Relaxed structures: P212121 GeF2(100) on R-3 MgTiO3(01-12)

2 cells of GeF2(100) on 3 of MgTiO3(01-12), with [010] along [2-1-10]; the film is strained by +2.7% and −0.9% in the plane and +0.3% along its normal. The learned potential PET-MAD placed the film on the substrate, for up to three pairs of terminations. DFT then relaxed up to 6 Å on each side of the interface, with the rest of the substrate held and the rest of the film rigid, and the same atoms of each slab alone.

The interface (72 F, 36 Ge, 30 Mg, 90 O and 30 Ti atoms), relaxed in r2SCAN+rVV10:
258
Lattice="5.0446 0 0 0 16.3374 0 0 0 53.76" pbc="T T F"
O 4.338 3.89 7.391
O 4.338 9.336 7.391
O 4.338 14.782 7.391
O 3.439 1.094 7.516
O 3.439 6.54 7.516
O 3.439 11.986 7.516
Mg 2.654 2.95 7.822
Mg 2.654 8.396 7.822
Mg 2.654 13.842 7.822
Ti 4.856 0.079 7.916
Ti 4.856 5.525 7.916
Ti 4.856 10.971 7.916
O 1.063 1.642 8.387
O 1.063 7.088 8.387
O 1.063 12.533 8.387
O 1.584 4.521 8.539
O 1.584 9.967 8.539
O 1.584 15.413 8.539
Ti 2.415 0.558 9.27
Mg 0.066 3.153 9.281
Ti 2.415 6.004 9.27
Mg 0.066 8.599 9.281
Ti 2.415 11.45 9.27
Mg 0.066 14.045 9.281
O 4.203 5.251 9.639
O 4.203 10.697 9.639
O 4.203 16.143 9.639
O 3.238 2.476 9.761
O 3.238 7.921 9.761
O 3.238 13.367 9.761
O 1.809 0.663 11.024
O 1.809 6.109 11.024
O 1.809 11.555 11.024
O 0.849 3.347 11.161
O 0.849 8.793 11.161
O 0.849 14.239 11.161
Ti 2.535 2.595 11.457
Mg 5.041 5.286 11.477
Ti 2.535 8.041 11.457
Mg 5.041 10.732 11.477
Ti 2.535 13.487 11.457
Mg 5.041 16.178 11.477
O 3.511 3.998 12.197
O 3.511 9.444 12.197
O 3.511 14.89 12.197
O 4.061 1.432 12.283
O 4.061 6.878 12.283
O 4.061 12.324 12.283
Mg 2.522 0.131 13.008
Ti 0 2.844 13.014
Mg 2.522 5.576 13.008
Ti 0 8.29 13.014
Mg 2.522 11.022 13.008
Ti 0 13.736 13.014
O 1.681 2.078 13.303
O 1.681 7.523 13.303
O 1.681 12.969 13.303
O 0.697 4.775 13.418
O 0.697 10.221 13.418
O 0.697 15.667 13.418
O 4.348 2.989 14.743
O 4.348 8.435 14.743
O 4.348 13.881 14.743
O 3.364 0.241 14.858
O 3.364 5.687 14.858
O 3.364 11.133 14.858
Ti 0 4.92 15.147
Ti 0 10.366 15.147
Ti 0 15.812 15.147
Mg 2.522 2.188 15.153
Mg 2.522 7.634 15.153
Mg 2.522 13.08 15.153
O 0.984 0.886 15.877
O 0.984 6.332 15.877
O 0.984 11.778 15.877
O 1.538 3.769 15.975
O 1.538 9.215 15.975
O 1.538 14.66 15.975
Mg 0 2.467 16.7
Ti 2.522 5.181 16.705
Mg 0 7.913 16.7
Ti 2.522 10.626 16.705
Mg 0 13.359 16.7
Ti 2.522 16.072 16.705
O 4.203 4.414 16.994
O 4.203 9.86 16.994
O 4.203 15.306 16.994
O 3.219 1.666 17.109
O 3.219 7.112 17.109
O 3.219 12.558 17.109
O 1.826 5.325 18.434
O 1.826 10.771 18.434
O 1.826 16.217 18.434
O 0.842 2.578 18.549
O 0.842 8.023 18.549
O 0.842 13.469 18.549
Ti 2.522 1.811 18.838
Mg 0 4.525 18.844
Ti 2.522 7.257 18.838
Mg 0 9.97 18.844
Ti 2.522 12.703 18.838
Mg 0 15.416 18.844
O 3.502 3.213 19.568
O 3.501 8.662 19.57
O 3.514 14.103 19.568
O 4.059 0.646 19.674
O 4.057 6.1 19.668
O 4.058 11.544 19.669
Ti 0.001 2.054 20.417
Mg 2.515 4.795 20.392
Ti 5.04 7.502 20.397
Mg 2.519 10.247 20.403
Ti 5.032 12.943 20.385
Mg 2.558 15.702 20.424
O 1.686 1.295 20.715
O 1.677 6.749 20.685
O 1.676 12.209 20.681
O 0.693 3.985 20.825
O 0.692 9.442 20.8
O 0.711 14.919 20.823
O 4.344 2.177 22.102
O 4.343 7.633 22.109
O 4.332 13.107 22.096
O 3.336 4.889 22.265
O 3.366 10.358 22.255
O 3.35 15.664 22.321
Ti 0.041 9.573 22.538
Mg 2.49 12.396 22.546
Ti 0.079 15.006 22.526
Mg 2.519 1.424 22.586
Ti 0.022 4.108 22.566
Mg 2.498 6.869 22.551
O 0.985 10.996 23.226
O 0.958 5.544 23.25
O 0.928 0.107 23.397
O 1.499 2.975 23.436
O 1.538 8.469 23.361
O 1.404 13.894 23.412
Ti 2.591 4.379 24.014
Ti 2.614 9.895 24.026
Mg 0.017 12.55 23.984
Mg 5.019 7.158 24.067
Ti 2.556 15.517 24.197
Mg 5.002 1.71 24.308
O 4.127 3.566 24.29
O 4.149 9.047 24.308
O 3.25 0.768 24.456
O 3.236 6.291 24.529
O 3.199 11.782 24.475
O 3.908 14.239 24.666
F 0.904 7.054 25.74
F 1.888 4.588 25.86
F 1.86 9.832 25.856
F 0.495 12.175 25.879
Ge 3.14 12.987 25.894
F 1.743 15.12 25.937
F 0.423 1.823 26.212
Ge 2.614 6.404 26.242
Ge 0.351 10.464 26.954
F 4.351 4.034 27.279
Ge 0.439 15.339 27.63
Ge 0.54 2.852 27.788
F 1.452 11.16 28.128
F 1.774 0.17 28.349
Ge 0.149 6.809 28.537
F 1.196 13.984 28.527
F 4.07 1.7 28.609
F 1.394 8.099 29.133
F 3.547 9.75 29.145
F 4.125 15.606 29.626
F 0.852 5.533 29.654
Ge 3.083 0.718 29.943
F 3.928 7.274 29.933
Ge 2.901 12.695 30.332
Ge 2.847 4.608 30.49
Ge 2.843 8.859 30.499
F 1.667 11.487 31.05
F 1.656 3.353 31.183
F 4.97 1.351 31.327
F 4.96 9.459 31.408
F 2.334 13.957 31.545
F 2.433 5.789 31.831
F 4.187 3.83 31.891
F 4.187 11.998 31.891
Ge 0.321 2.564 32.642
Ge 0.321 10.732 32.642
Ge 0.4 6.647 32.667
Ge 0.4 14.816 32.667
F 1.583 7.919 33.4
F 1.583 16.088 33.4
F 3.363 1.714 33.499
F 3.363 9.883 33.499
F 0.836 5.454 34.005
F 0.836 13.623 34.005
F 4.105 7.457 34.11
F 4.105 15.626 34.11
Ge 2.913 0.546 34.855
Ge 2.849 4.628 34.867
Ge 2.913 8.714 34.855
Ge 2.849 12.797 34.867
F 1.663 3.375 35.619
F 1.663 11.543 35.619
F 4.928 1.398 35.705
F 4.928 9.566 35.705
F 2.406 5.788 36.234
F 2.406 13.956 36.234
F 4.187 3.83 36.315
F 4.187 11.998 36.315
Ge 0.321 2.564 37.067
Ge 0.4 6.647 37.092
Ge 0.321 10.732 37.067
Ge 0.4 14.816 37.092
F 1.583 7.919 37.824
F 1.583 16.088 37.824
F 3.363 1.714 37.923
F 3.363 9.883 37.923
F 0.836 5.454 38.429
F 0.836 13.623 38.429
F 4.105 7.457 38.535
F 4.105 15.626 38.535
Ge 2.913 0.546 39.279
Ge 2.849 4.628 39.291
Ge 2.913 8.714 39.279
Ge 2.849 12.797 39.291
F 1.663 3.375 40.043
F 1.663 11.543 40.043
F 4.928 1.398 40.13
F 4.928 9.566 40.13
F 2.45 5.858 40.582
F 2.45 14.027 40.582
F 4.19 3.823 40.847
F 4.19 11.992 40.847
Ge 0.358 2.559 41.489
Ge 0.358 10.728 41.489
Ge 0.405 6.638 41.689
Ge 0.405 14.807 41.689
F 1.712 7.785 42.462
F 1.712 15.954 42.462
F 3.435 1.609 42.584
F 3.435 9.777 42.584
F 0.87 5.294 42.819
F 0.87 13.462 42.819
F 4.227 7.342 43.281
F 4.227 15.51 43.281
Ge 2.942 0.428 43.898
Ge 2.942 8.597 43.898
Ge 2.957 4.704 43.98
Ge 2.957 12.872 43.98
F 1.668 3.363 44.707
F 1.668 11.531 44.707
F 4.92 1.483 45.065
F 2.378 5.904 45.133
F 4.92 9.652 45.065
F 2.378 14.073 45.133
F 4.195 3.973 45.55
F 4.195 12.142 45.55
Ge 0.492 2.802 46.136
Ge 0.492 10.971 46.136

The strained slab of P212121 GeF2(100) alone (72 F and 36 Ge atoms), relaxed in r2SCAN+rVV10:
108
Lattice="5.0446 0 0 0 16.3374 0 0 0 33.6" pbc="T T F"
Ge 2.946 4.231 6.671
Ge 2.952 12.399 6.67
F 1.643 3.051 7.279
F 1.639 11.224 7.274
F 4.865 1.127 7.685
F 4.88 9.299 7.682
F 2.342 5.539 7.762
F 2.341 13.709 7.755
F 4.14 3.689 8.087
F 4.148 11.857 8.086
Ge 0.361 2.341 8.84
Ge 0.371 10.512 8.842
Ge 0.379 6.604 8.884
Ge 0.379 14.774 8.892
F 1.681 7.83 9.507
F 1.684 15.997 9.517
F 3.353 9.892 9.94
F 3.354 1.73 9.959
F 0.849 5.396 10.185
F 0.847 13.566 10.195
F 4.209 7.423 10.349
F 4.211 15.582 10.367
Ge 2.903 0.399 11.114
Ge 2.898 8.57 11.1
Ge 2.818 4.493 11.257
Ge 2.817 12.656 11.258
F 1.611 3.256 11.97
F 1.611 11.416 11.967
F 4.904 1.234 12.193
F 4.899 9.395 12.198
F 2.349 5.717 12.554
F 2.349 13.884 12.551
F 4.131 3.727 12.739
F 4.131 11.896 12.739
Ge 0.265 2.461 13.491
Ge 0.344 6.544 13.516
Ge 0.265 10.63 13.491
Ge 0.344 14.713 13.516
F 1.528 7.817 14.248
F 1.528 15.986 14.248
F 3.308 1.611 14.347
F 3.308 9.78 14.347
F 0.78 5.352 14.853
F 0.78 13.52 14.853
F 4.049 7.355 14.959
F 4.049 15.523 14.959
Ge 2.858 0.443 15.703
Ge 2.793 4.526 15.715
Ge 2.858 8.612 15.703
Ge 2.793 12.694 15.715
F 1.608 3.272 16.467
F 1.608 11.441 16.467
F 4.873 1.295 16.554
F 4.873 9.464 16.554
F 2.351 5.685 17.083
F 2.351 13.854 17.083
F 4.131 3.727 17.164
F 4.131 11.896 17.164
Ge 0.265 2.461 17.915
Ge 0.344 6.544 17.94
Ge 0.265 10.63 17.915
Ge 0.344 14.713 17.94
F 1.528 7.817 18.673
F 1.528 15.986 18.673
F 3.308 1.611 18.772
F 3.308 9.78 18.772
F 0.78 5.352 19.277
F 0.78 13.52 19.277
F 4.049 7.355 19.383
F 4.049 15.523 19.383
Ge 2.858 0.443 20.127
Ge 2.793 4.526 20.14
Ge 2.858 8.612 20.127
Ge 2.793 12.694 20.14
F 1.608 3.272 20.891
F 1.608 11.441 20.891
F 4.873 1.295 20.978
F 4.873 9.464 20.978
F 2.395 5.755 21.43
F 2.395 13.924 21.43
F 4.135 3.72 21.696
F 4.135 11.889 21.696
Ge 0.302 2.457 22.338
Ge 0.302 10.625 22.338
Ge 0.349 6.535 22.538
Ge 0.349 14.704 22.538
F 1.657 7.682 23.311
F 1.657 15.851 23.311
F 3.38 1.506 23.432
F 3.38 9.675 23.432
F 0.814 5.191 23.667
F 0.814 13.36 23.667
F 4.172 7.239 24.129
F 4.172 15.408 24.129
Ge 2.887 0.326 24.747
Ge 2.887 8.494 24.747
Ge 2.901 4.601 24.828
Ge 2.901 12.77 24.828
F 1.613 3.26 25.556
F 1.613 11.429 25.556
F 4.864 1.38 25.913
F 4.864 9.549 25.913
F 2.322 5.802 25.982
F 2.322 13.97 25.982
F 4.14 3.87 26.399
F 4.14 12.039 26.399
Ge 0.437 2.7 26.985
Ge 0.437 10.868 26.985
